Relaxed structures: amorphous Sb39Ge7Te54

A learned potential made each cell by melting and quenching, and DFT then relaxed it at 0 K.

A cell of the glass, with its volume free (Ge7Sb38Te53), relaxed in r2SCAN+rVV10:
98
Lattice="14.993 0 0 0 14.993 0 0 0 14.993" pbc="T T T"
Te 1.812 10.147 0
Te 12.03 14.037 0.249
Te 5.257 12.973 0.272
Ge 2.402 3.787 0.467
Te 9.238 10.958 0.53
Te 4.399 2.097 0.658
Sb 1.408 7.471 0.853
Te 1.164 14.549 1.059
Sb 4.372 10.345 1.644
Te 12.598 3.015 1.782
Te 7.391 6.173 1.964
Sb 11.664 11.836 2.01
Sb 9.168 3.103 2.143
Te 1.367 4.19 2.816
Sb 3.523 14.481 2.842
Sb 10.951 0.871 2.881
Te 11.095 8.204 2.902
Sb 7.48 12.845 2.944
Te 3.427 7.723 3.039
Sb 0.065 1.319 3.303
Te 14.689 9.425 3.282
Te 6.837 10.151 3.416
Te 2.663 11.874 3.678
Te 7.017 2.313 3.803
Sb 5.653 4.828 3.803
Sb 12.876 5.051 3.836
Te 13.829 13.638 3.93
Sb 8.816 7.212 4.194
Te 9.951 12.871 4.236
Sb 1.06 7.471 4.712
Te 10.248 4.793 4.968
Sb 3.237 3.108 5.105
Te 5.859 13.992 5.068
Sb 2.114 0.473 5.201
Sb 12.371 9.471 5.15
Te 11.143 1.63 5.635
Sb 4.778 11.393 5.587
Te 13.865 3.124 5.818
Sb 12.419 14.109 6.335
Sb 7.212 4.555 6.366
Te 13.243 7.173 6.564
Te 9.645 9.328 6.731
Te 2.101 9.104 6.772
Te 1.38 4.324 6.856
Te 5.474 2.502 7.209
Te 6.201 8.317 7.194
Sb 3.733 6.914 7.477
Te 14.611 0.293 7.677
Ge 10.664 6.97 7.845
Sb 8.272 0.99 7.923
Te 7.497 12.019 7.872
Te 3.226 12.125 7.934
Te 13.235 11.33 8.1
Sb 4.195 14.746 8.12
Sb 7.47 6.336 8.787
Te 10.813 3.908 8.99
Ge 6.661 14.197 9.101
Ge 5.766 10.302 9.225
Sb 14.193 8.965 9.307
Sb 9.967 10.6 9.343
Te 10.566 14.579 9.365
Sb 0.327 13.049 9.592
Sb 12.914 1.486 9.975
Te 14.348 4.384 9.975
Sb 8.377 2.867 10.137
Te 2.366 0.42 10.171
Te 3.306 7.72 10.191
Te 11.557 8.228 10.28
Te 4.077 3.947 10.482
Te 7.824 9.269 10.91
Sb 5.565 6.252 11.134
Sb 11.817 4.932 11.467
Te 0.325 10.569 11.478
Te 4.233 11.516 11.62
Te 7.11 13.908 11.636
Sb 5.761 1.968 11.664
Te 14.257 14.646 11.749
Sb 9.613 0.727 11.865
Te 11.357 12.006 11.917
Sb 1.278 5.129 12.024
Te 8.849 5.356 12.643
Te 11.919 2.347 12.681
Ge 3.361 9.209 12.849
Sb 3.28 1.159 12.966
Te 14.609 7.261 13.116
Sb 6.681 11.15 13.057
Ge 13.695 11.963 13.342
Sb 10.574 9.26 13.583
Ge 9.844 13.238 13.809
Sb 2.915 13.385 13.751
Te 0.453 3.088 13.85
Sb 6.574 3.583 14.006
Te 5.674 8.73 14.29
Te 3.5 5.961 14.479
Te 12.842 5.616 14.65
Te 8.225 1.481 14.897
Sb 10.16 6.565 14.902
Te 12.987 9.729 14.893

A cell of the glass, with its volume free (Ge7Sb40Te55), relaxed in r2SCAN+rVV10:
102
Lattice="15.3081 0 0 0 15.3081 0 0 0 15.3081" pbc="T T T"
Sb 7.914 12.007 0.042
Sb 0.749 0.418 0.059
Te 13.372 6.842 0.131
Te 4.814 8.423 0.066
Ge 6.977 0.206 0.542
Te 9.769 4.545 0.496
Te 3.875 0.628 0.835
Te 0.331 10.359 0.8
Sb 7.326 8.801 1.227
Te 10.363 11.04 1.339
Ge 14.059 12.356 1.461
Te 10.864 14.773 1.496
Te 5.54 4.885 1.555
Te 13.545 2.644 1.705
Sb 3.735 13.224 1.99
Sb 2.813 7.997 2.098
Sb 12.031 5.162 2.172
Sb 13.714 8.831 2.165
Te 0.634 14.002 2.3
Te 8.358 1.594 2.409
Te 6.698 13.181 2.4
Te 1.728 4.276 2.574
Sb 7.923 6.372 2.757
Sb 5.993 2.683 3.355
Te 10.451 7.929 3.58
Te 3.621 10.275 3.6
Sb 6.447 10.096 3.73
Sb 3.928 5.875 3.83
Te 12.499 14.894 3.837
Sb 12.777 12.088 3.858
Sb 14.925 5.275 4.119
Te 0.226 8.026 4.245
Te 3.758 0.216 4.759
Sb 1.041 1.138 4.939
Te 6.348 7.471 4.981
Ge 11.912 4.342 5.091
Te 15.28 11.941 5.245
Te 7.346 3.892 5.6
Te 9.845 2.607 5.677
Te 9.069 11.533 5.86
Sb 9.568 6.989 6.125
Te 13.407 2.488 6.373
Te 7.541 15.173 6.367
Te 2.513 6.982 6.525
Sb 3.092 13.444 6.59
Te 2.333 2.936 6.706
Sb 0.483 5.028 6.901
Te 12.173 10.233 6.916
Sb 0.312 14.275 6.868
Te 12.138 6.183 6.998
Sb 6.715 12.543 7.113
Te 12.069 14.628 7.371
Sb 9.57 9.434 7.762
Sb 5.839 1.393 8.023
Sb 2.562 10.058 7.97
Te 5.408 9.47 8.146
Sb 14.614 9.893 8.355
Sb 9.75 2.779 8.626
Ge 9.475 15.299 8.818
Te 7.657 5.786 8.945
Te 3.924 14.811 8.935
Sb 12.547 3.198 8.998
Sb 4.848 6.378 9.213
Sb 11.52 12.373 9.203
Ge 12.867 0.593 9.542
Te 14.52 7.469 9.717
Te 7.611 12.561 9.768
Sb 1.949 8.046 10.072
Te 0.087 0.4 10.228
Sb 2.848 12 10.237
Te 14.146 12.008 10.198
Te 3.836 3.887 10.406
Te 7.112 0.794 10.527
Te 10.912 7.722 10.549
Sb 5.503 10.874 10.698
Sb 0.317 3.178 10.946
Sb 8.091 7.935 10.873
Te 11.136 14.699 11.146
Ge 11.115 10.339 11.423
Sb 7.19 3.545 11.48
Te 10.002 3.107 11.874
Te 4.954 7.513 11.855
Te 1.724 10.094 12.018
Te 13.489 4.042 12.713
Te 8.826 10.311 12.879
Sb 3.839 5.05 13.032
Sb 10.577 5.631 13.233
Te 7.835 6.365 13.211
Sb 4.263 0.402 13.282
Te 1.897 2.62 13.278
Te 1.521 6.645 13.356
Te 5.587 13.018 13.386
Te 12.799 10.052 13.488
Te 1.642 13.741 13.479
Te 13.677 15.216 13.746
Te 6.323 2.407 14.011
Te 9.017 14.42 14.242
Ge 10.514 9.041 14.667
Sb 3.384 11.824 14.728
Sb 0.085 4.635 14.82
Sb 12.084 12.788 14.885
Sb 11.839 1.66 15.025

A cell of the glass, with its volume free (Ge7Sb38Te53), relaxed in r2SCAN+rVV10:
98
Lattice="15.1012 0 0 0 15.1012 0 0 0 15.1012" pbc="T T T"
Te 0.876 0.829 0.062
Te 4.26 14.062 0.194
Te 12.072 0.172 0.556
Te 5.402 3.058 0.651
Sb 14.764 3.558 1.126
Sb 11.311 7.419 1.131
Sb 14.029 11.205 1.139
Te 9.916 11.647 1.173
Te 7.419 7.511 1.504
Te 14.014 8.392 1.485
Ge 5.632 0.651 1.685
Te 9.721 3.87 1.715
Te 2.485 6.642 1.662
Te 1.773 11.156 1.711
Te 8.177 0.193 1.822
Te 5.708 11.521 2.073
Sb 2.12 3.881 2.674
Sb 9.473 8.802 3.023
Sb 1.69 13.835 2.973
Te 13.392 5.4 3.052
Sb 8.104 12.756 3.074
Sb 4.347 8.484 3.512
Sb 12.549 2.79 3.654
Te 14.14 13.169 3.877
Sb 4.468 1.084 4.106
Te 5.713 3.617 4.344
Te 1.86 9.761 4.258
Te 0.112 1.958 4.39
Te 9.07 6.386 4.655
Te 10.698 14.955 4.742
Te 1.348 5.645 4.826
Te 11.466 11.243 4.93
Te 6.356 9.799 5.246
Sb 8.665 1.73 5.347
Te 6.482 14.754 5.493
Te 2.71 13.29 5.557
Sb 3.936 6.607 5.745
Te 13.226 7.643 5.733
Sb 11.396 3.336 6.223
Ge 0.17 13.148 6.232
Sb 9.743 12.917 6.439
Ge 0.452 3.597 6.523
Sb 7.249 7.572 6.637
Sb 11.112 6.141 6.868
Te 2.643 2.124 7.062
Sb 5.036 3.648 7.115
Te 2.599 8.738 7.06
Sb 12.345 9.878 7.254
Te 14.54 0.223 7.454
Te 14.946 11.016 7.691
Te 9.086 9.338 7.844
Ge 13.414 2.927 8.151
Sb 5.719 1.077 8.268
Sb 8.601 1.439 8.251
Te 8.649 4.223 8.72
Sb 0.686 7.261 8.662
Te 11.481 13.101 8.664
Te 6.487 12.653 8.791
Te 2.556 5.291 9.363
Te 12.929 5.341 9.391
Sb 4.155 11.241 9.554
Te 5.573 8.715 9.678
Sb 9.621 7.499 10.038
Ge 14.382 14.875 10.149
Te 11.671 1.664 10.367
Ge 10.731 4.137 10.356
Te 1.131 12.952 10.449
Te 11.891 9.14 10.508
Te 5.075 2.758 10.608
Te 1.262 9.223 10.681
Sb 8.11 11.459 10.726
Sb 9.656 13.867 10.69
Te 0.704 2.021 10.767
Sb 3.422 14.567 11.041
Sb 3.732 7.027 11.303
Te 6.31 5.676 11.708
Sb 7.452 8.358 11.854
Te 6.175 0.681 12.14
Sb 13.56 2.873 12.234
Sb 4.02 12.051 12.315
Te 10.136 5.425 12.53
Te 11.477 12.789 12.526
Sb 12.711 7.622 12.728
Te 6.754 12.583 13.002
Te 8.918 1.774 13.346
Te 2.903 4.678 13.311
Sb 13.855 0.155 13.357
Sb 0.249 8.827 13.377
Sb 3.409 1.011 13.52
Te 14.869 11.593 13.536
Te 0.278 5.233 13.952
Te 4.304 9.017 14.14
Te 10.88 9.262 14.118
Ge 9.873 13.905 14.508
Sb 11.264 2.818 14.719
Sb 7.818 4.077 14.66
Sb 4.616 6.301 15.001
Sb 6.928 9.954 15.056

A cell of the glass, with its volume free (Ge7Sb40Te55), relaxed in r2SCAN+rVV10:
102
Lattice="15.3269 0 0 0 15.3269 0 0 0 15.3269" pbc="T T T"
Ge 2.703 6.004 0.036
Sb 7.751 1.943 0.092
Ge 13.775 7.126 0.075
Ge 0.55 12.152 0.116
Te 5.129 3.824 0.267
Te 0.88 8.141 0.34
Te 11.407 3.478 0.508
Te 12.876 9.478 0.925
Sb 10.058 9.215 1.068
Sb 4.662 12.692 1.14
Te 6.561 10.635 1.756
Te 2.55 10.995 1.771
Sb 13.092 5.335 2.019
Te 6.658 0.237 2.197
Te 10.493 12.475 2.336
Sb 4.612 8.593 2.41
Te 14.087 1.179 2.671
Te 3.067 1.695 2.702
Te 10.599 6.479 2.72
Te 14.75 12.127 2.68
Sb 0.964 14.695 2.695
Te 6.917 6.926 2.813
Te 2.784 5.989 2.932
Sb 5.272 4.533 3.085
Sb 0.8 3.331 3.225
Te 8.576 3.468 3.347
Te 14.424 7.706 3.798
Sb 12.571 13.428 4.018
Sb 8.273 12.535 4.071
Te 4.372 13.596 4.38
Sb 12.044 9.118 4.553
Sb 7.614 1.188 4.704
Sb 2.263 11.931 5.327
Te 4.49 9.323 5.409
Sb 3.11 0.795 5.538
Sb 9.647 5.047 5.461
Te 8.679 10.141 5.566
Te 0.485 14.297 5.631
Sb 12.223 3.782 5.666
Te 5.473 2.454 5.994
Te 0.662 2.681 5.951
Sb 13.102 11.419 6.009
Sb 9.647 14.114 6.127
Sb 14.075 6.054 6.179
Te 2.537 5.358 6.327
Sb 5.999 11.509 7.034
Ge 3.203 7.848 7.126
Te 11.938 7.76 7.075
Te 0.763 8.967 7.188
Sb 10.521 11.656 7.328
Te 8.88 2.913 7.521
Te 6.898 6.628 7.516
Te 7.369 14.109 7.772
Te 3.199 11.919 8.002
Sb 11.549 3.28 8.464
Te 3.391 0.159 8.702
Sb 1.002 14.011 8.701
Sb 2.362 4.826 9.052
Sb 4.966 7.774 9.224
Te 14.802 1.138 9.288
Te 14.841 5.196 9.305
Te 11.404 14.251 9.271
Ge 1.846 2.173 9.512
Sb 14.741 8.148 9.494
Te 6.312 10.221 9.542
Sb 7.73 4.861 9.628
Te 5.292 3.204 9.7
Te 10.955 5.714 9.884
Ge 9.002 0.008 10.023
Te 13.901 11.356 10.254
Te 10.485 9.631 10.507
Te 1.889 8.448 10.991
Sb 11.182 12.286 11.324
Sb 1.425 12.59 11.341
Te 8.156 13.102 11.412
Te 4.023 13.617 11.917
Te 12.493 2.319 12.015
Te 6.513 6.451 11.982
Te 2.193 2.112 12.13
Ge 10.078 1.042 12.242
Sb 4.607 4.085 12.248
Sb 15.307 4.371 12.342
Te 8.485 3.182 12.471
Sb 2.361 6.055 12.527
Sb 8.508 9.555 12.534
Sb 10.998 4.669 12.667
Sb 15.272 14.683 12.747
Te 13.468 6.78 12.82
Sb 13.667 10.297 12.9
Sb 1.207 10.294 13.446
Te 5.925 0.579 13.737
Te 5.057 11.734 13.666
Te 13.389 12.965 14.063
Te 9.651 7.471 14.156
Sb 7.645 13.62 14.178
Te 9.86 11.296 14.327
Te 10.024 0.053 14.77
Te 4.551 7.951 14.808
Sb 6.8 6.168 14.992
Te 1.747 14.541 15.004
Sb 13.535 1.792 15.076
Te 0.271 3.752 15.207

A cell of the glass, with its volume free (Ge7Sb38Te53), relaxed in r2SCAN+rVV10:
98
Lattice="15.0015 0 0 0 15.0015 0 0 0 15.0015" pbc="T T T"
Te 8.92 1.863 0.114
Sb 4.244 8.64 0.313
Sb 3.524 4.28 0.354
Te 12.901 7.685 0.466
Te 3.507 0.342 0.579
Sb 7.55 4.396 0.947
Te 7.183 12.267 0.954
Te 11.073 13.496 1.441
Te 14.471 0.049 1.761
Te 0.288 4.073 1.846
Te 5.911 7.03 1.937
Te 1.844 8.778 1.928
Sb 6.814 0.482 2.189
Sb 10.699 1.936 2.341
Te 9.773 9.239 2.461
Ge 1.569 11.428 2.614
Ge 5.077 11.415 2.647
Te 5.743 3.106 2.846
Te 13.787 10.992 2.906
Sb 9.196 12.031 2.952
Sb 2.213 14.452 2.975
Te 10.074 4.638 3.148
Sb 14.551 6.299 3.53
Sb 14.481 2.181 3.844
Sb 12.957 13.627 3.81
Te 5 13.834 3.997
Te 8.872 0.606 4.184
Te 2.183 6.234 4.633
Ge 5.346 7.713 4.643
Te 6.644 10.172 4.574
Te 2.122 1.752 4.747
Te 2.589 10.425 4.937
Sb 8.07 3.776 4.975
Sb 14.436 9.427 5.275
Te 11.799 8.262 5.384
Te 13.709 4.611 5.714
Te 7.59 6.559 5.774
Te 0.188 13.572 5.886
Te 11.158 12.186 6.332
Te 4.589 4.193 6.402
Sb 6.146 0.984 6.593
Ge 1.006 5.424 6.83
Sb 3.322 12.483 6.759
Te 7.548 13.428 6.911
Te 9.997 3.412 7.109
Te 13.203 1.224 7.236
Sb 5.841 11.014 7.235
Sb 13.803 11.508 7.231
Te 4.048 8.25 7.424
Sb 12.406 7.071 7.9
Sb 0.26 7.776 7.904
Sb 2.434 3.414 8.072
Sb 5.624 6.013 8.375
Sb 11.049 14.231 8.428
Sb 8.33 1.608 8.495
Sb 8.65 8.694 8.643
Te 4.456 0.462 8.796
Te 1.73 11.264 8.877
Sb 0.197 0.134 8.969
Sb 12.505 3.223 9.234
Te 11.397 9.479 9.185
Te 9.402 6.199 9.831
Ge 7.074 14.038 9.818
Te 6.828 3.492 9.977
Te 3.363 5.125 10.118
Sb 13.27 13.207 10.138
Sb 3.38 9.248 10.176
Te 9.462 12.535 10.337
Te 5.493 11.897 10.413
Sb 1.064 7.399 10.634
Te 14.838 2.398 10.67
Te 10.589 1.846 10.789
Ge 4.878 1.952 11.115
Sb 7.974 9.608 11.331
Te 14.114 9.406 11.437
Te 12.807 5.569 11.582
Te 5.997 7.587 11.739
Te 2.535 14.538 11.657
Sb 10.494 8.139 11.795
Sb 0.611 11.846 11.954
Ge 7.741 5.505 12.098
Te 6.711 0.289 12.396
Te 12.628 14.372 12.655
Sb 10.714 3.972 12.757
Sb 4.793 13.187 12.841
Te 2.886 10.471 12.972
Sb 10.096 13.16 13.095
Te 1.828 3.343 13.235
Te 5.812 3.865 13.712
Sb 1.228 0.69 13.944
Te 2.793 6.642 13.92
Te 10.991 10.568 13.864
Sb 14.171 5.44 14.177
Te 9.349 6.659 14.226
Sb 0.203 9.052 14.393
Te 14.448 11.777 14.614
Te 12.548 3.215 14.788
Sb 8.563 9.397 14.927

A cell of the glass, with its volume free (Ge7Sb40Te55), relaxed in r2SCAN+rVV10:
102
Lattice="15.2462 0 0 0 15.2462 0 0 0 15.2462" pbc="T T T"
Sb 6.443 8.423 0.183
Te 3.195 14.494 0.218
Te 6.125 5.17 0.313
Te 6.783 11.439 0.396
Sb 13.077 7.859 0.477
Sb 12.303 2 0.701
Sb 1.66 11.434 0.777
Sb 7.464 0.132 0.857
Te 0.617 8.719 0.951
Sb 8.683 4.412 1.062
Sb 11.173 14.608 1.17
Te 14.996 1.774 1.57
Te 2.164 4.464 1.58
Sb 9.68 11.619 2.13
Sb 3.612 6.8 2.302
Sb 13.621 13.543 2.278
Te 8.931 8.875 2.511
Ge 14.824 4.283 2.61
Te 12.496 10.966 2.552
Te 4.742 10.44 2.758
Te 12.755 7.25 3.227
Te 8.266 1.716 3.323
Te 4.444 2.531 3.288
Te 1.369 12.036 3.531
Sb 2.53 14.796 3.626
Te 5.272 13.955 3.658
Sb 5.504 5.141 3.915
Sb 14.692 9.256 3.867
Ge 7.075 10.054 3.941
Sb 10.521 15.184 3.965
Te 12.228 2.142 4.437
Te 9.576 5.351 4.387
Te 1.955 7.43 4.555
Te 8.338 12.251 4.621
Ge 14.601 0.921 5.113
Sb 6.13 0.99 5.085
Sb 3.612 9.663 5.299
Te 0.251 3.545 5.359
Te 6.171 8.381 5.805
Te 12.419 13.273 5.802
Ge 9.815 3.121 5.967
Sb 2.902 2.899 6.31
Te 4.172 5.478 6.399
Te 9.614 7.266 6.373
Te 13.015 9.619 6.358
Te 2.48 14.941 6.461
Sb 12.473 6.672 6.942
Te 8.67 15.235 7.027
Te 1.219 11.581 7.187
Te 5.508 12.264 7.209
Ge 14.457 13.242 7.529
Te 0.333 6.792 7.575
Te 7.629 3.818 7.658
Te 11.668 3.891 7.786
Sb 15.063 0.584 7.863
Sb 10.839 13.675 8.241
Te 9.373 10.765 8.376
Sb 14.88 9.414 8.487
Sb 6.652 9.994 8.546
Ge 9.594 5.593 8.782
Sb 7.04 13.882 8.989
Te 2.327 3.063 9.142
Te 4.913 0.463 9.275
Te 12.494 0.702 9.417
Te 11.745 7.79 9.487
Te 3.207 8.993 9.486
Te 13.205 12.006 9.51
Sb 4.838 4.532 9.583
Sb 8.575 2.237 9.8
Te 7.155 6.931 9.84
Sb 3.395 11.839 9.847
Sb 1.187 5.922 10.168
Te 14.173 4.277 10.534
Ge 13.659 14.149 11.013
Sb 5.994 2.379 11.182
Te 5.978 11.4 11.214
Sb 1.047 14.698 11.16
Sb 9.447 10.942 11.404
Te 9.75 13.801 11.428
Te 9.878 4.196 11.462
Sb 5.012 8.343 11.664
Sb 12.894 6.447 11.779
Te 0.029 7.967 11.912
Te 4.006 5.68 12.115
Te 1.559 12.073 12.106
Sb 7.332 5.28 12.221
Sb 12.145 10.499 12.407
Te 1.921 3.034 12.948
Sb 12.084 13.39 13.073
Te 12.938 1.581 13.185
Sb 8.419 7.837 13.203
Te 6.485 14.696 13.184
Sb 0.402 0.755 13.791
Sb 4.75 12.514 13.927
Sb 1.326 5.531 14.235
Te 3.853 8.861 14.277
Te 10.156 10.371 14.396
Te 8.859 2.117 14.535
Te 10.221 6.295 14.803
Sb 5.109 1.303 14.926
Te 13.822 5.178 14.937
Te 14.656 12.836 14.97
